Relaxed surfaces of ZrS2Se (P21/m)

Miller indices refer to the conventional cell with roughly a = 5.2 Å, b = 3.7 Å, c = 9.2 Å, beta = 97.5°. A slab's termination, or an adsorbate's site, needn't be the most stable one. Unless it was free, the lattice is the bulk crystal's, which may come from another functional.

A (001) slab (8 S, 4 Se and 4 Zr atoms), relaxed in r2SCAN+rVV10:
16
Lattice="3.6811 0 0 0 5.1569 0 0 0 30.4472" pbc="T T F"
Se 2.761 2.976 7.488
S 2.761 0.786 7.824
Zr 0.92 1.927 9.271
S 0.92 4.498 10.189
S 2.761 1.947 11.123
Zr 2.761 4.518 12.039
S 0.92 0.495 13.497
Se 0.92 3.459 13.812
Se 2.761 1.698 16.636
S 2.761 4.662 16.951
Zr 0.92 0.639 18.408
S 0.92 3.21 19.324
S 2.761 0.659 20.258
Zr 2.761 3.23 21.176
S 0.92 4.371 22.624
Se 0.92 2.18 22.959
